Relaxed structures from a DFT study of interstitial H in amorphous In-Ga-Zn oxide (In:Ga:Zn = 3:2:1)

They can include metastable forms and reference structures, such as a clean host or a free molecule. Learned potentials proposed many of the starting structures, and made any amorphous part.

A periodic cell (Ga24HIn36O102Zn12, charge +1), relaxed in r2SCAN:
175
Lattice="13.0278 0 0 0 13.0278 0 0 0 13.0278" pbc="T T T"
Zn 0.76 8.594 0.045
Ga 2.825 5.523 0.215
O 8.502 10.164 0.234
In 3.664 0.804 0.31
O 8.935 0.955 0.305
O 7.038 2.831 0.314
O 7.627 5.878 0.273
In 6.24 11.02 0.257
O 9.775 7.918 0.636
In 12.928 5.17 0.81
O 4.496 6.079 0.782
Ga 10.35 9.779 0.827
O 4.005 2.959 0.915
O 10.92 11.525 0.999
O 5.747 12.909 1.129
Ga 2.801 10.645 1.176
In 10.484 2.25 1.328
In 7.668 8.274 1.301
O 1.828 4.658 1.432
O 1.118 9.928 1.366
Zn 7.519 4.362 1.554
O 0.409 12.746 1.606
In 7.419 1.183 1.773
O 11.69 3.904 1.939
O 3.54 8.698 1.885
H 10.942 4.565 2.139
Ga 2.661 3.06 2.204
O 9.618 5.42 2.171
O 6.544 10.167 2.207
O 3.11 0.809 2.349
In 12.604 11.013 2.34
O 1.007 2.3 2.402
O 8.679 2.877 2.437
O 12.45 6.574 2.352
Ga 4.948 6.067 2.591
In 10.487 7.329 2.615
O 11.147 9.448 2.603
O 3.868 11.142 2.611
O 5.895 7.656 2.94
Ga 4.952 9.458 2.878
Ga 1.345 0.509 2.962
O 11.225 1.381 3.037
O 6.212 4.787 2.983
O 8.602 8.206 3.163
O 8.443 12.886 3.175
In 4.843 12.963 3.19
O 6.194 1.58 3.482
Zn 2.728 7.857 3.477
O 3.534 6.123 3.738
In 12.581 2.888 3.777
Zn 7.568 11.22 3.84
Ga 10.153 0.156 3.872
O 3.479 3.179 3.871
In 9.107 4.294 3.933
O 1.151 11.629 3.891
O 11.368 11.792 4.151
In 12.845 6.409 4.402
In 5.564 3.348 4.456
O 0.693 4.528 4.512
In 7.234 7.452 4.538
O 1.137 8.023 4.476
O 4.013 9.271 4.493
Zn 2.916 11.073 4.459
O 0.591 1.095 4.689
O 11.035 4.112 4.656
O 5.913 11.821 4.692
O 11.059 7.623 4.76
In 10.721 9.761 4.797
Zn 7.748 1.245 4.899
O 3.575 12.929 5.011
In 2.659 4.693 5.086
O 7.59 3.602 5.248
O 8.7 6.092 5.21
O 8.886 10.671 5.16
O 9.596 1.015 5.4
In 12.924 12.193 5.535
O 6.822 8.917 6.026
In 2.189 1.207 6.05
O 12.473 10.211 6.124
O 6.35 1.284 6.229
O 4.483 4.068 6.196
In 1.226 9.084 6.189
Ga 5.173 12.916 6.154
Ga 11.422 4.333 6.43
O 6.322 6.292 6.386
In 4.817 9.638 6.353
Ga 7.758 5.021 6.515
O 12.337 5.971 6.604
O 2.45 6.14 6.619
In 10.169 6.983 6.628
O 2.766 10.381 6.594
Zn 10.548 1.417 6.998
O 12.069 2.733 6.991
O 1.862 2.993 7.115
Zn 4.419 5.969 7.085
O 10.173 9.067 7.08
In 8.347 10.267 7.13
O 9.855 4.888 7.242
O 1.071 12.766 7.175
O 3.829 0.83 7.388
O 5.127 11.446 7.373
Ga 6.741 7.772 7.621
Ga 0.967 6.276 7.709
Zn 7.176 2.036 7.779
O 4.797 7.924 7.784
In 3.864 3.011 7.941
O 0.488 8.126 7.851
O 8.437 7.032 8.012
Zn 11.815 9.533 7.983
O 7.426 4.125 8.067
In 3.08 11.938 8.109
O 11.21 12.962 8.131
O 9.041 1.83 8.239
Ga 0.329 3.094 8.285
O 7.902 11.918 8.379
O 7.083 9.341 8.628
O 0.666 4.869 8.917
O 4.364 4.99 8.9
O 5.66 2.325 9.033
In 9.316 3.833 9.121
In 13.025 12.725 9.133
In 6.085 11.099 9.34
In 9.445 12.97 9.291
O 2.428 7.125 9.362
Ga 3.983 8.225 9.434
O 12.417 10.579 9.408
O 11.312 3.727 9.565
O 4.019 10.006 9.601
O 0.237 1.876 9.735
O 1.877 12.107 9.737
O 3.107 2.316 9.785
In 6.265 4.328 9.791
Ga 8.605 7.069 9.87
Zn 0.897 8.307 9.864
O 4.572 12.473 10.006
Ga 4.59 1.257 10.126
O 12.216 7.474 10.121
Ga 3.39 5.771 10.272
O 6.944 6.391 10.278
In 12.104 5.457 10.46
O 9.735 5.759 10.545
O 7.916 3.277 10.616
O 9.222 8.546 10.784
O 9.875 1.239 10.924
O 9.726 11.488 10.873
O 4.439 7.217 10.98
In 1.684 2.941 11.115
In 3.022 11.101 11.143
In 11.59 2.489 11.211
Ga 12.701 10.5 11.215
O 1.345 9.6 11.301
O 6.842 10.89 11.288
Ga 8.542 10.157 11.362
O 2.689 4.745 11.567
Zn 10.97 7.944 11.569
O 12.654 12.317 11.551
O 5.438 4.7 11.687
O 4.978 1.58 11.88
O 13.013 4 11.854
Ga 8.54 2.364 12.049
Ga 6.297 6.39 12.037
In 10.467 12.712 12.412
O 11.627 6.188 12.524
O 11.875 9.407 12.509
O 1.794 1.53 12.567
O 9.969 3.487 12.624
Ga 5.338 3.203 12.721
In 9.632 5.604 12.822
O 6.22 8.105 12.844
O 4.204 10.22 12.804
Ga 0.499 0.294 12.921
O 11.857 1.322 12.938
O 2.061 7.194 12.871
In 4.069 8.106 12.952
O 2.487 12.085 12.95

A periodic cell (Ga24HIn36O102Zn12, charge +1), relaxed in HSE06:
175
Lattice="13.0278 0 0 0 13.0278 0 0 0 13.0278" pbc="T T T"
Zn 0.788 8.623 0.022
Ga 2.816 5.546 0.191
O 8.532 10.171 0.239
In 3.625 0.818 0.307
O 8.941 0.966 0.325
O 7.024 2.804 0.311
O 7.648 5.819 0.252
In 6.211 11.046 0.254
O 9.778 7.923 0.644
In 12.906 5.174 0.824
O 4.482 6.076 0.791
Ga 10.379 9.775 0.815
O 3.97 2.961 0.879
O 10.953 11.52 0.98
O 5.773 12.916 1.14
Ga 2.823 10.647 1.164
In 10.474 2.264 1.334
In 7.688 8.336 1.299
O 1.809 4.685 1.401
O 1.134 9.949 1.352
Zn 7.506 4.347 1.551
O 0.429 12.754 1.6
In 7.426 1.183 1.786
O 11.678 3.912 1.942
O 3.551 8.704 1.887
H 10.932 4.572 2.145
Ga 2.651 3.105 2.182
O 9.632 5.426 2.196
O 6.536 10.155 2.164
O 3.118 0.805 2.345
In 12.619 11.022 2.325
O 1.019 2.319 2.403
O 8.673 2.887 2.44
O 12.437 6.576 2.367
Ga 4.943 6.082 2.594
In 10.481 7.337 2.612
O 11.162 9.461 2.603
O 3.885 11.149 2.595
Ga 4.959 9.463 2.875
Ga 1.357 0.529 2.953
O 11.229 1.402 3.033
O 6.195 4.791 2.971
O 5.883 7.662 2.976
O 8.596 8.204 3.153
O 8.463 12.905 3.188
In 4.849 12.974 3.177
O 6.19 1.592 3.484
Zn 2.739 7.876 3.492
O 3.532 6.138 3.741
In 12.587 2.899 3.769
O 3.488 3.233 3.825
Ga 10.17 0.182 3.884
In 9.111 4.303 3.932
Zn 7.594 11.261 3.888
O 1.157 11.618 3.877
O 11.371 11.804 4.155
In 5.553 3.365 4.429
In 12.84 6.425 4.4
Zn 2.935 11.088 4.442
O 0.687 4.543 4.505
In 7.242 7.465 4.533
O 1.154 8.008 4.515
O 4.024 9.306 4.497
O 0.615 1.091 4.677
O 11.024 4.081 4.66
O 5.914 11.84 4.664
O 11.043 7.634 4.757
In 10.73 9.766 4.788
Zn 7.756 1.282 4.913
O 3.582 12.937 5.008
In 2.656 4.705 5.063
O 7.58 3.611 5.229
O 8.681 6.097 5.213
O 8.896 10.639 5.19
O 9.608 1.03 5.407
In 12.945 12.176 5.503
O 6.811 8.901 6.022
In 2.18 1.177 6.069
O 12.471 10.207 6.111
Ga 5.177 12.903 6.144
O 4.462 4.036 6.182
In 1.219 9.093 6.202
O 6.372 1.244 6.251
Ga 11.407 4.335 6.426
O 6.314 6.276 6.4
In 4.808 9.617 6.368
Ga 7.743 5.012 6.511
O 12.316 5.975 6.576
O 2.44 6.095 6.631
In 10.147 6.984 6.617
O 2.765 10.366 6.613
Zn 10.545 1.411 7.023
O 12.052 2.75 7.012
O 1.86 2.952 7.127
Zn 4.411 5.947 7.093
O 10.175 9.047 7.101
O 9.846 4.897 7.239
In 8.361 10.24 7.156
O 1.048 12.749 7.158
O 3.823 0.812 7.388
O 5.132 11.429 7.359
Ga 6.736 7.761 7.611
Ga 0.932 6.258 7.675
Zn 7.16 2.019 7.803
O 4.796 7.92 7.786
O 0.496 8.11 7.845
In 3.855 3.001 7.942
O 8.43 7.041 8.02
Zn 11.824 9.526 7.984
O 7.427 4.117 8.067
In 3.1 11.925 8.106
O 11.207 12.982 8.18
O 9.028 1.814 8.258
Ga 0.333 3.085 8.279
O 7.928 11.881 8.411
O 7.062 9.337 8.612
O 0.621 4.868 8.889
O 4.372 4.974 8.905
O 5.642 2.328 9.042
In 9.302 3.812 9.108
In 0.005 12.72 9.127
In 6.091 11.091 9.344
In 9.447 12.967 9.314
O 2.461 7.133 9.377
Ga 4.01 8.223 9.449
O 12.399 10.594 9.406
O 11.269 3.732 9.599
O 4.038 10.002 9.616
O 0.226 1.884 9.734
O 1.883 12.089 9.71
O 3.099 2.319 9.788
In 6.269 4.322 9.792
Ga 8.6 7.076 9.876
Zn 0.917 8.272 9.873
O 4.58 12.47 9.984
Ga 4.574 1.251 10.125
O 12.239 7.448 10.138
Ga 3.414 5.775 10.274
O 6.957 6.368 10.289
In 12.091 5.445 10.468
O 7.919 3.281 10.616
O 9.748 5.801 10.571
O 9.212 8.563 10.776
O 9.861 1.242 10.943
O 9.712 11.508 10.899
O 4.465 7.21 10.986
In 1.676 2.944 11.115
In 3.019 11.095 11.131
In 11.58 2.485 11.211
Ga 12.694 10.509 11.205
O 1.338 9.616 11.281
O 6.837 10.883 11.303
Ga 8.543 10.166 11.376
O 12.653 12.322 11.549
O 2.676 4.755 11.552
Zn 10.965 7.935 11.55
O 5.439 4.68 11.686
O 13.004 3.991 11.841
O 4.949 1.558 11.882
Ga 6.32 6.358 12.046
Ga 8.54 2.371 12.056
In 10.449 12.72 12.429
O 1.767 1.519 12.546
O 11.624 6.171 12.539
O 11.873 9.403 12.487
O 9.962 3.488 12.636
Ga 5.33 3.179 12.712
In 9.637 5.598 12.818
O 4.214 10.2 12.793
Ga 0.458 0.312 12.919
O 11.834 1.327 12.938
O 2.097 7.228 12.853
O 6.245 8.057 12.869
O 2.536 12.078 12.933
In 4.106 8.098 12.965

A periodic cell (Ga24HIn36O102Zn12, charge +1), relaxed in r2SCAN:
175
Lattice="13.0278 0 0 0 13.0278 0 0 0 13.0278" pbc="T T T"
O 7.566 5.722 0.073
O 6.975 2.819 0.235
Ga 2.748 5.521 0.222
O 8.489 10.233 0.169
In 6.234 11.034 0.194
In 3.628 0.817 0.288
O 8.907 0.959 0.252
O 9.71 7.967 0.624
In 12.802 5.006 0.795
O 4.422 6.07 0.767
Ga 10.328 9.848 0.78
O 3.949 3.01 0.877
O 10.857 11.618 1.026
Ga 2.735 10.639 1.099
O 5.741 12.902 1.081
In 10.497 2.308 1.292
Zn 0.745 8.05 1.313
In 7.656 8.367 1.328
O 1.065 9.896 1.391
Zn 7.45 4.354 1.489
O 1.764 4.699 1.463
O 0.479 12.714 1.522
In 7.416 1.172 1.735
O 3.484 8.593 1.904
O 11.657 3.873 1.969
O 9.36 5.619 2.115
O 6.484 10.146 2.12
Ga 2.643 3.109 2.209
O 12.611 6.763 2.188
O 3.139 0.772 2.319
O 1.034 2.268 2.314
O 8.651 2.892 2.338
In 12.556 11.082 2.314
O 11.166 9.472 2.538
Ga 4.934 6.044 2.567
In 10.451 7.383 2.563
O 3.815 11.087 2.564
Ga 4.915 9.442 2.818
Ga 1.365 0.5 2.912
O 11.233 1.309 2.943
O 6.136 4.71 2.89
O 5.909 7.619 2.902
In 4.861 12.901 3.132
O 8.435 12.872 3.149
O 8.6 8.368 3.195
O 6.18 1.548 3.441
In 12.559 2.897 3.643
Zn 2.86 7.769 3.645
Ga 10.151 0.147 3.821
In 9.179 4.334 3.769
O 3.596 6.029 3.814
O 3.402 3.119 3.913
Zn 7.611 11.263 3.936
O 1.148 11.654 3.854
O 11.376 11.785 4.143
In 5.53 3.323 4.394
O 0.684 4.561 4.428
In 12.825 6.417 4.406
O 1.143 8.019 4.393
Zn 2.904 11.065 4.42
In 7.262 7.468 4.509
O 4.05 9.224 4.472
O 0.592 1.114 4.622
O 11.005 4.005 4.614
O 11.068 7.651 4.631
O 5.882 11.736 4.664
In 10.754 9.773 4.8
Zn 7.802 1.394 4.874
O 3.595 12.914 4.962
O 7.619 3.58 5.102
O 8.73 6.087 5.123
In 2.601 4.643 5.178
O 8.935 10.687 5.219
O 9.625 0.997 5.367
In 12.945 12.207 5.511
In 2.218 1.258 5.931
O 6.84 8.911 6.021
In 1.243 9.056 6.132
O 12.518 10.223 6.138
Ga 5.186 12.905 6.098
O 6.364 1.265 6.175
O 4.513 4.05 6.162
O 6.38 6.269 6.343
In 4.851 9.648 6.321
Ga 11.36 4.301 6.367
Ga 7.816 4.949 6.418
O 12.133 5.981 6.491
In 10.182 6.952 6.545
O 2.776 10.387 6.502
O 2.514 6.171 6.675
Zn 10.586 1.398 6.959
O 12.08 2.734 6.951
O 1.897 3.059 7.013
Zn 4.5 5.947 7.015
O 10.259 9.025 7.074
O 1.082 12.852 7.129
O 9.75 4.785 7.157
In 8.415 10.204 7.167
O 3.819 0.85 7.32
O 5.106 11.459 7.35
Ga 6.763 7.742 7.597
Zn 7.168 1.994 7.741
O 4.806 7.903 7.766
O 0.516 8.097 7.774
In 3.901 2.991 7.892
O 7.385 4.059 7.967
Ga 1.281 6.426 8.039
O 8.483 7.045 7.95
Zn 11.978 9.283 8.006
In 3.039 11.965 8.009
O 9.046 1.81 8.173
Ga 0.35 3.154 8.199
O 11.23 12.95 8.154
O 7.889 11.891 8.348
O 7.105 9.306 8.625
O 4.427 4.967 8.847
O 0.655 4.888 8.893
O 5.665 2.268 9.013
In 9.311 3.823 9.047
In 0.024 12.843 9.125
In 9.399 12.996 9.236
In 6.06 11.07 9.297
Ga 3.983 8.188 9.418
O 11.31 3.693 9.494
O 2.463 7.023 9.519
O 4.082 9.96 9.595
O 12.043 10.462 9.576
O 1.781 11.915 9.603
O 0.267 1.922 9.658
O 3.104 2.359 9.739
In 6.314 4.286 9.719
Ga 8.65 7.066 9.803
H 11.127 10.738 9.834
O 4.497 12.465 9.959
Ga 4.553 1.25 10.102
O 6.963 6.383 10.166
O 12.494 7.43 10.311
In 12.033 5.437 10.42
Ga 3.645 5.637 10.368
O 9.776 5.741 10.419
O 7.925 3.252 10.552
O 9.269 8.526 10.74
O 9.76 11.451 10.759
O 9.85 1.21 10.882
O 4.49 7.228 11.005
Zn 1.211 7.761 11.04
In 1.654 2.971 11.058
In 3.039 11.088 11.077
In 11.54 2.49 11.163
O 6.855 10.896 11.225
O 1.459 9.657 11.339
Ga 8.553 10.133 11.304
Ga 12.844 10.432 11.359
O 12.692 12.291 11.483
O 5.318 4.722 11.551
O 2.601 4.791 11.563
Zn 11.037 7.934 11.6
O 12.968 3.982 11.812
O 4.918 1.596 11.851
Ga 6.321 6.429 11.918
Ga 8.504 2.368 12.025
In 10.438 12.703 12.366
O 1.788 1.516 12.464
O 11.555 6.152 12.533
O 11.666 9.538 12.451
O 9.952 3.483 12.551
Ga 5.279 3.234 12.666
O 6.257 8.08 12.836
O 4.198 10.187 12.803
Ga 0.471 0.32 12.857
O 11.84 1.307 12.864
In 9.602 5.59 12.891
O 1.946 7.221 12.877
O 2.507 12.075 12.885
In 4.107 8.097 12.985

A periodic cell (Ga24HIn36O102Zn12, charge +1), relaxed in HSE06:
175
Lattice="13.0278 0 0 0 13.0278 0 0 0 13.0278" pbc="T T T"
O 7.613 5.648 0.09
O 6.963 2.776 0.195
Ga 2.758 5.522 0.191
O 8.526 10.259 0.171
In 6.112 11.071 0.15
In 3.588 0.841 0.279
O 8.937 1.021 0.275
O 9.712 7.963 0.58
Ga 10.341 9.883 0.74
O 3.943 3.01 0.843
In 12.844 5.049 0.835
O 4.42 6.055 0.768
Ga 2.73 10.657 1.049
O 10.906 11.642 0.981
O 5.762 12.918 1.081
In 10.492 2.396 1.28
Zn 0.79 8.057 1.287
In 7.668 8.445 1.274
O 1.066 9.919 1.352
Zn 7.407 4.309 1.468
O 1.787 4.721 1.454
O 0.518 12.744 1.473
In 7.435 1.157 1.74
O 3.45 8.527 1.905
O 6.363 10.047 1.919
O 11.698 3.904 1.968
O 9.459 5.659 2.14
Ga 2.655 3.131 2.179
O 12.644 6.817 2.246
O 3.168 0.765 2.308
O 1.06 2.28 2.301
O 8.639 2.924 2.33
In 12.576 11.124 2.255
O 11.173 9.509 2.494
O 3.816 11.075 2.512
Ga 4.916 6.054 2.577
In 10.471 7.439 2.551
Ga 4.88 9.405 2.776
Ga 1.394 0.512 2.884
O 11.257 1.361 2.879
O 6.101 4.698 2.862
O 5.884 7.611 2.942
O 8.599 8.402 3.133
In 4.884 12.875 3.102
O 8.458 12.886 3.201
O 6.18 1.548 3.419
In 12.584 2.919 3.618
In 9.184 4.375 3.749
Zn 2.862 7.779 3.723
Ga 10.19 0.226 3.771
O 3.59 6.027 3.831
O 1.171 11.699 3.784
O 3.407 3.141 3.868
O 11.374 11.842 4.049
In 5.516 3.318 4.346
O 0.657 4.584 4.442
In 12.825 6.466 4.429
Zn 2.901 11.044 4.383
Zn 7.766 11.449 4.356
In 7.294 7.517 4.467
O 1.174 8.002 4.532
O 4.044 9.279 4.456
O 0.614 1.132 4.602
O 10.953 3.875 4.611
O 11.035 7.713 4.637
O 5.921 11.751 4.636
In 10.815 9.825 4.7
Zn 7.834 1.477 4.877
O 3.606 12.884 4.938
O 7.614 3.588 5.055
In 2.594 4.621 5.141
O 8.713 6.111 5.119
O 9.658 0.992 5.351
In 12.958 12.224 5.425
O 9.041 10.556 5.46
In 2.22 1.214 5.927
O 12.476 10.28 5.94
O 6.799 8.859 5.994
O 4.505 3.961 6.138
Ga 5.182 12.864 6.069
O 6.402 1.177 6.157
In 1.103 9.128 6.222
Ga 11.305 4.281 6.33
O 6.365 6.209 6.35
In 4.822 9.594 6.33
Ga 7.798 4.932 6.398
O 12.04 5.961 6.418
In 10.161 6.965 6.543
O 2.74 10.354 6.518
O 2.559 6.04 6.7
Zn 10.604 1.322 6.953
O 12.007 2.762 7.035
O 1.887 3.01 7.001
Zn 4.519 5.87 7.001
O 9.69 4.743 7.128
O 1.055 12.837 7.088
O 3.82 0.821 7.293
O 5.096 11.418 7.321
In 8.628 10.033 7.437
Ga 6.732 7.7 7.539
O 10.399 8.841 7.462
Zn 7.075 1.935 7.741
O 4.777 7.867 7.751
O 0.557 7.986 7.785
In 3.888 2.964 7.885
O 7.345 3.982 7.919
O 8.441 7.009 7.964
In 3.037 11.939 7.972
O 8.978 1.689 8.121
Ga 1.376 6.361 8.058
Ga 0.372 3.158 8.166
O 11.225 12.97 8.229
O 7.969 11.753 8.461
Zn 11.981 8.707 8.647
O 7.041 9.238 8.61
In 9.264 3.623 8.903
O 0.613 4.88 8.891
O 4.437 4.928 8.856
O 5.634 2.253 9.036
In 0.035 12.854 9.115
In 6.047 11.027 9.273
In 9.405 12.988 9.286
Ga 4.008 8.159 9.42
O 2.48 6.994 9.543
O 0.196 1.964 9.642
O 11.139 3.864 9.6
O 4.076 9.932 9.588
O 12.074 10.448 9.625
O 1.791 11.945 9.565
O 3.058 2.315 9.703
In 6.332 4.29 9.693
Ga 8.605 7.177 9.817
H 11.161 10.736 9.819
O 4.493 12.437 9.914
Ga 4.51 1.216 10.087
O 7.003 6.339 10.2
O 12.455 7.519 10.252
Ga 3.692 5.62 10.385
O 7.964 3.322 10.525
In 12.02 5.507 10.5
O 9.192 8.749 10.579
O 9.887 6.203 10.734
O 9.762 11.557 10.838
O 9.821 1.299 10.875
In 1.632 2.981 11.022
O 4.506 7.213 10.998
Zn 1.222 7.8 11.028
In 3.018 11.079 11.035
In 11.516 2.564 11.15
O 6.808 10.96 11.235
O 1.426 9.692 11.326
Ga 8.523 10.262 11.324
Ga 12.814 10.472 11.402
O 5.341 4.695 11.54
O 12.7 12.331 11.483
O 2.636 4.756 11.553
Zn 10.863 7.945 11.584
O 4.872 1.57 11.83
O 12.978 4.005 11.779
Ga 6.378 6.354 11.949
Ga 8.517 2.434 12.021
O 1.772 1.539 12.432
O 11.641 9.511 12.427
In 10.434 12.79 12.395
Ga 5.272 3.196 12.632
O 9.949 3.552 12.566
O 11.682 6.192 12.601
Ga 0.43 0.392 12.837
O 11.823 1.374 12.84
O 1.947 7.209 12.838
O 6.284 8.001 12.819
O 4.145 10.132 12.757
O 2.575 12.086 12.837
In 9.663 5.668 12.941
In 4.154 8.066 12.994

A periodic cell (Ga24HIn36O102Zn12, charge -1), relaxed in r2SCAN:
175
Lattice="13.0278 0 0 0 13.0278 0 0 0 13.0278" pbc="T T T"
Zn 0.764 8.665 0.002
Ga 2.699 5.654 0.145
O 7.708 5.871 0.075
O 8.52 10.259 0.291
In 6.297 11.08 0.264
In 3.657 0.894 0.351
O 8.994 0.868 0.379
O 7.033 2.913 0.386
O 4.412 6.116 0.73
O 9.802 8.055 0.708
In 12.614 5.1 0.787
O 3.89 3.109 0.864
Ga 10.417 9.82 0.938
O 11.05 11.526 1.077
O 5.775 12.934 1.145
Ga 2.824 10.68 1.168
In 10.452 2.257 1.324
In 7.717 8.347 1.316
O 1.66 4.876 1.383
O 1.16 9.945 1.363
Zn 7.622 4.505 1.568
O 0.577 12.688 1.747
In 7.438 1.247 1.767
O 3.559 8.679 1.886
O 11.539 3.877 1.956
Ga 2.59 3.399 2.138
O 6.519 10.192 2.204
O 1.039 2.445 2.303
O 12.314 6.587 2.302
O 3.212 0.79 2.369
O 8.703 2.864 2.49
Ga 4.914 6.088 2.529
In 12.705 10.965 2.485
O 8.896 5.74 2.567
In 10.355 7.255 2.612
O 3.845 11.129 2.641
O 11.238 9.429 2.683
O 6.075 4.721 2.841
Ga 1.453 0.766 2.878
O 5.951 7.63 2.886
Ga 4.963 9.435 2.873
O 11.285 1.352 3.025
O 8.638 8.516 3.233
In 4.906 12.898 3.195
O 8.438 12.906 3.251
O 6.18 1.551 3.506
Zn 2.711 7.859 3.483
In 12.505 2.992 3.605
O 3.511 6.111 3.694
O 3.403 3.231 3.793
Ga 10.169 0.204 3.893
Zn 7.618 11.208 3.912
In 9.149 4.265 3.981
O 11.358 11.822 4.179
In 5.49 3.357 4.328
In 12.775 6.383 4.342
O 1.023 10.935 4.286
In 7.329 7.451 4.447
O 0.694 4.513 4.455
O 1.148 7.891 4.527
O 4.029 9.223 4.478
Zn 2.922 11.065 4.459
O 0.736 0.932 4.595
O 11.079 4.205 4.671
O 5.91 11.728 4.716
O 10.975 7.582 4.776
In 10.67 9.734 4.759
Zn 7.764 1.309 4.888
O 3.602 12.883 5.022
In 2.643 4.693 5.09
O 7.499 3.581 5.183
O 8.613 6.067 5.33
O 8.924 10.712 5.277
O 9.64 1.148 5.391
In 12.871 12.162 5.588
O 6.827 8.891 5.988
In 1.097 9.253 6.027
In 2.21 1.161 6.068
O 4.48 3.966 6.159
O 12.262 10.211 6.231
Ga 5.21 12.866 6.171
O 6.457 1.147 6.295
O 6.163 6.277 6.318
In 4.818 9.639 6.32
Ga 11.582 4.347 6.419
Ga 7.517 4.995 6.436
O 12.454 5.996 6.548
O 2.491 6.078 6.636
In 10.116 6.928 6.645
O 2.78 10.338 6.638
Zn 10.573 1.426 7.025
O 12.132 2.713 6.996
O 1.899 2.949 7.133
Zn 4.378 5.95 7.09
O 10.038 4.89 7.232
In 8.373 10.188 7.2
O 1.062 12.75 7.178
O 10.122 8.934 7.282
O 3.867 0.795 7.396
O 5.163 11.412 7.405
Ga 6.671 7.757 7.545
Ga 0.995 6.344 7.665
Zn 7.223 1.971 7.815
O 4.77 7.952 7.766
O 0.549 8.195 7.819
O 8.308 6.972 7.92
In 3.916 2.971 7.951
O 7.456 4.085 8
Zn 11.809 9.462 8.049
In 3.108 11.887 8.109
O 11.246 12.951 8.111
O 9.079 1.814 8.302
Ga 0.368 3.092 8.311
O 7.956 11.852 8.438
O 7.069 9.275 8.65
O 0.672 4.902 8.865
O 4.433 4.976 8.885
In 9.414 3.876 8.975
O 5.742 2.333 9.089
In 0.021 12.722 9.154
In 9.502 12.901 9.323
O 2.479 7.124 9.354
Ga 3.99 8.262 9.419
O 12.419 10.598 9.414
In 6.116 11.086 9.374
O 11.368 3.681 9.611
O 4.032 10.039 9.622
Ga 8.577 7.207 9.731
O 1.928 12.168 9.729
O 0.315 1.87 9.751
O 3.181 2.33 9.817
In 6.361 4.347 9.782
Zn 0.954 8.322 9.855
O 9.807 5.848 10.094
O 4.641 12.494 10.079
Ga 4.674 1.278 10.203
Ga 3.481 5.777 10.26
O 6.995 6.416 10.255
O 12.321 7.499 10.319
In 12.154 5.466 10.399
O 8.16 3.647 10.717
O 9.221 8.515 10.842
O 10.074 1.108 10.895
O 9.817 11.419 10.926
O 4.504 7.254 10.953
H 7.437 1.037 11.144
In 1.736 2.944 11.146
Ga 12.672 10.466 11.214
In 3.033 11.152 11.156
In 11.662 2.445 11.263
O 1.374 9.665 11.267
O 6.872 10.823 11.302
Ga 8.592 10.147 11.427
O 2.662 4.806 11.527
O 5.438 4.734 11.64
O 12.712 12.272 11.599
Ga 8.47 2.037 11.825
Zn 10.902 7.829 11.776
O 0.015 4.024 11.851
O 4.942 1.679 11.956
In 9.295 5.123 12.04
Ga 6.3 6.445 11.987
O 11.246 5.961 12.414
O 9.951 3.22 12.504
O 11.9 9.376 12.535
In 10.535 12.678 12.475
O 1.778 1.53 12.597
O 2.099 7.343 12.735
Ga 5.354 3.309 12.795
O 4.229 10.272 12.819
O 6.249 8.115 12.877
In 4.106 8.158 12.937
Ga 0.547 0.221 12.996
O 11.941 1.266 13.008
O 2.497 12.128 12.965
